Relaxed structures from a DFT study of the reaction GaCl(g) → GaCl* (adsorption of a growth species) on clean AlN(000-1)-2×2 with Al adatoms

They can include metastable forms and reference structures, such as a clean host or a free molecule. Learned potentials proposed many of the starting structures, and made any amorphous part.

A slab (Al51ClGaH18N51), relaxed in r2SCAN+rVV10 with the first 45 atoms held:
122
Lattice="10.7519 0 0 -5.3759 9.3114 0 0 0 27.5" pbc="T T F"
H 0.842 0.057 6
H 2.317 0.795 6
H 7.594 2.252 6
H 6.218 3.161 6
H 7.692 3.899 6
H 2.218 5.356 6
H 0.842 6.265 6
H 2.317 7.003 6
H -3.158 8.459 6
N 1.792 0 6.337
N 7.168 3.104 6.337
N 1.792 6.208 6.337
H 7.168 0 6.707
H -0.896 1.552 6.707
H 4.48 1.552 6.707
H 1.792 3.104 6.707
H -0.896 4.656 6.707
H 4.48 4.656 6.707
H -3.584 6.208 6.707
H -0.896 7.76 6.707
H 4.48 7.76 6.707
Al 1.792 0 8.287
Al 7.168 0 8.287
Al -0.896 1.552 8.287
Al 4.48 1.552 8.287
Al 1.792 3.104 8.287
Al 7.168 3.104 8.287
Al -0.896 4.656 8.287
Al 4.48 4.656 8.287
Al -3.584 6.208 8.287
Al 1.792 6.208 8.287
Al -0.896 7.76 8.287
Al 4.48 7.76 8.287
N 3.584 0 8.875
N 8.96 0 8.875
N 0.896 1.552 8.875
N 6.272 1.552 8.875
N -1.792 3.104 8.875
N 3.584 3.104 8.875
N 0.896 4.656 8.875
N 6.272 4.656 8.875
N -1.792 6.208 8.875
N 3.584 6.208 8.875
N -4.48 7.76 8.875
N 0.896 7.76 8.875
Al 3.58 0.004 10.769
Al 0.898 1.546 10.751
Al 6.27 1.552 10.768
Al 3.586 3.106 10.755
Al 8.958 3.097 10.76
Al 0.901 4.657 10.767
Al 6.274 4.654 10.753
Al -1.792 6.214 10.751
Al 3.584 6.205 10.764
Al -4.481 7.762 10.768
Al 0.898 7.762 10.751
Al 3.582 9.307 10.76
N -0.9 4.654 11.335
N 1.785 0.008 11.391
N -0.882 1.547 11.381
N 4.477 1.557 11.369
N 1.79 3.088 11.376
N 7.164 3.11 11.376
N 4.492 4.656 11.39
N 1.791 6.224 11.379
N 7.162 6.202 11.373
N -0.882 7.766 11.381
N 4.477 7.752 11.369
N 1.784 9.303 11.387
Al 4.468 1.571 13.248
Al -0.907 4.656 13.196
Al 4.468 7.74 13.248
Al 1.779 0.01 13.28
Al -0.878 1.539 13.267
Al 1.793 3.081 13.258
Al 7.168 3.108 13.257
Al 4.497 4.656 13.28
Al 1.793 6.23 13.261
Al 7.167 6.203 13.254
Al -0.878 7.773 13.267
Al 1.779 9.301 13.277
N 0.896 4.655 13.747
N 3.579 0.006 13.833
N 6.267 1.556 13.826
N -1.785 3.094 13.803
N -1.785 6.217 13.802
N 6.267 7.755 13.826
N 3.579 9.305 13.832
N 3.572 3.127 13.87
N 3.573 6.184 13.871
N 0.895 1.551 14.022
N 6.301 4.656 13.978
N 0.895 7.761 14.021
Al 0.785 4.655 15.562
Al 3.626 0.127 15.691
Al 6.139 1.572 15.683
Al -1.715 3.183 15.658
Al -1.715 6.129 15.657
Al 6.139 7.739 15.683
Al 3.625 9.185 15.69
Al 3.596 3.084 15.758
Al 3.596 6.227 15.759
Al 6.385 4.656 15.923
Al 0.879 1.545 16.008
Al 0.879 7.767 16.008
N -0.876 4.656 16.215
N 4.453 1.598 16.278
N 4.452 7.714 16.278
N 7.211 0.111 16.434
N 9.729 1.532 16.428
N 7.258 2.991 16.397
N 1.778 3.233 16.435
N 4.535 4.655 16.428
N 1.778 6.079 16.435
N -3.494 6.32 16.397
N -1.023 7.779 16.429
N -3.54 9.2 16.434
Al 8.061 1.553 17.237
Al -2.691 7.758 17.237
Al 2.075 4.655 17.61
Ga 4.356 4.654 18.345
Cl 6.124 4.653 19.563

A slab (Al51ClGaH18N51), relaxed in r2SCAN+rVV10 with the first 45 atoms held:
122
Lattice="10.7519 0 0 -5.3759 9.3114 0 0 0 27.5" pbc="T T F"
H 0.842 0.057 6
H 2.317 0.795 6
H 7.594 2.252 6
H 6.218 3.161 6
H 7.692 3.899 6
H 2.218 5.356 6
H 0.842 6.265 6
H 2.317 7.003 6
H -3.158 8.459 6
N 1.792 0 6.337
N 7.168 3.104 6.337
N 1.792 6.208 6.337
H 7.168 0 6.707
H -0.896 1.552 6.707
H 4.48 1.552 6.707
H 1.792 3.104 6.707
H -0.896 4.656 6.707
H 4.48 4.656 6.707
H -3.584 6.208 6.707
H -0.896 7.76 6.707
H 4.48 7.76 6.707
Al 1.792 0 8.287
Al 7.168 0 8.287
Al -0.896 1.552 8.287
Al 4.48 1.552 8.287
Al 1.792 3.104 8.287
Al 7.168 3.104 8.287
Al -0.896 4.656 8.287
Al 4.48 4.656 8.287
Al -3.584 6.208 8.287
Al 1.792 6.208 8.287
Al -0.896 7.76 8.287
Al 4.48 7.76 8.287
N 3.584 0 8.875
N 8.96 0 8.875
N 0.896 1.552 8.875
N 6.272 1.552 8.875
N -1.792 3.104 8.875
N 3.584 3.104 8.875
N 0.896 4.656 8.875
N 6.272 4.656 8.875
N -1.792 6.208 8.875
N 3.584 6.208 8.875
N -4.48 7.76 8.875
N 0.896 7.76 8.875
Al 3.582 3.108 10.75
Al 8.96 0 10.76
Al 0.896 1.548 10.75
Al 6.279 1.553 10.758
Al 8.958 3.103 10.769
Al 0.896 4.659 10.767
Al 6.275 4.655 10.751
Al -1.793 6.208 10.762
Al 3.582 6.209 10.767
Al -4.478 7.76 10.77
Al 0.896 7.758 10.752
Al -1.796 9.305 10.761
N 4.482 1.55 11.334
N 1.788 0.012 11.386
N -0.883 1.553 11.382
N 1.786 3.093 11.376
N 7.159 3.111 11.388
N -0.895 4.653 11.363
N 4.493 4.656 11.377
N 1.786 6.218 11.385
N 7.16 6.196 11.384
N -0.882 7.762 11.384
N 4.48 7.759 11.363
N 1.783 9.303 11.385
Al 4.479 1.543 13.184
Al -0.9 4.661 13.242
Al 4.488 7.76 13.242
Al 1.781 0.015 13.274
Al -0.884 1.553 13.269
Al 1.772 3.085 13.256
Al 7.155 3.122 13.274
Al 4.508 4.661 13.258
Al 1.787 6.22 13.273
Al 7.165 6.2 13.277
Al -0.875 7.756 13.274
Al 1.782 9.29 13.271
N 3.594 0.015 13.817
N 8.951 0.007 13.82
N 6.252 1.55 13.831
N 3.59 3.093 13.792
N 8.948 3.096 13.82
N 0.908 4.651 13.821
N -1.792 6.217 13.82
N 3.585 6.194 13.82
N -4.469 7.764 13.823
N 0.892 1.556 14.016
N 6.272 4.654 14.024
N 0.904 7.756 14.024
Al 3.612 3.052 15.611
Al 3.594 0.013 15.664
Al 6.188 1.546 15.669
Al -1.738 3.206 15.676
Al 0.783 4.658 15.678
Al -1.755 6.152 15.697
Al 3.647 6.303 15.677
Al 6.208 7.761 15.701
Al 3.642 9.209 15.675
Al 0.896 1.518 16.009
Al 6.3 4.698 16.022
Al 0.871 7.744 16.026
N -0.902 4.668 16.227
N 4.496 7.757 16.227
N 4.451 1.551 16.306
N 7.216 0.112 16.443
N 9.729 1.552 16.426
N 7.212 2.987 16.444
N 1.873 3.195 16.429
N 4.361 4.63 16.426
N 1.863 6.089 16.439
N -3.512 6.327 16.437
N -1.02 7.773 16.423
N -3.505 9.213 16.43
Al 8.081 1.55 17.26
Al 2.691 4.653 17.272
Al -2.687 7.747 17.456
Ga 4.155 1.824 18.226
Cl -2.579 7.939 19.56
